Relaxed crystal structures

WNiB2 (C2/m), relaxed in r2SCAN:
{"group": "C2/m", "cell": {"a": 8.262, "b": 3.041, "c": 6.016, "beta": 103.78}, "sites": [["W", "4i", 0.8838, 0, 0.1628], ["Ni", "4i", 0.6301, 0, 0.4512], ["B", "4i", 0.5918, 0, 0.1144], ["B", "4i", 0.1852, 0, 0.2447]]}
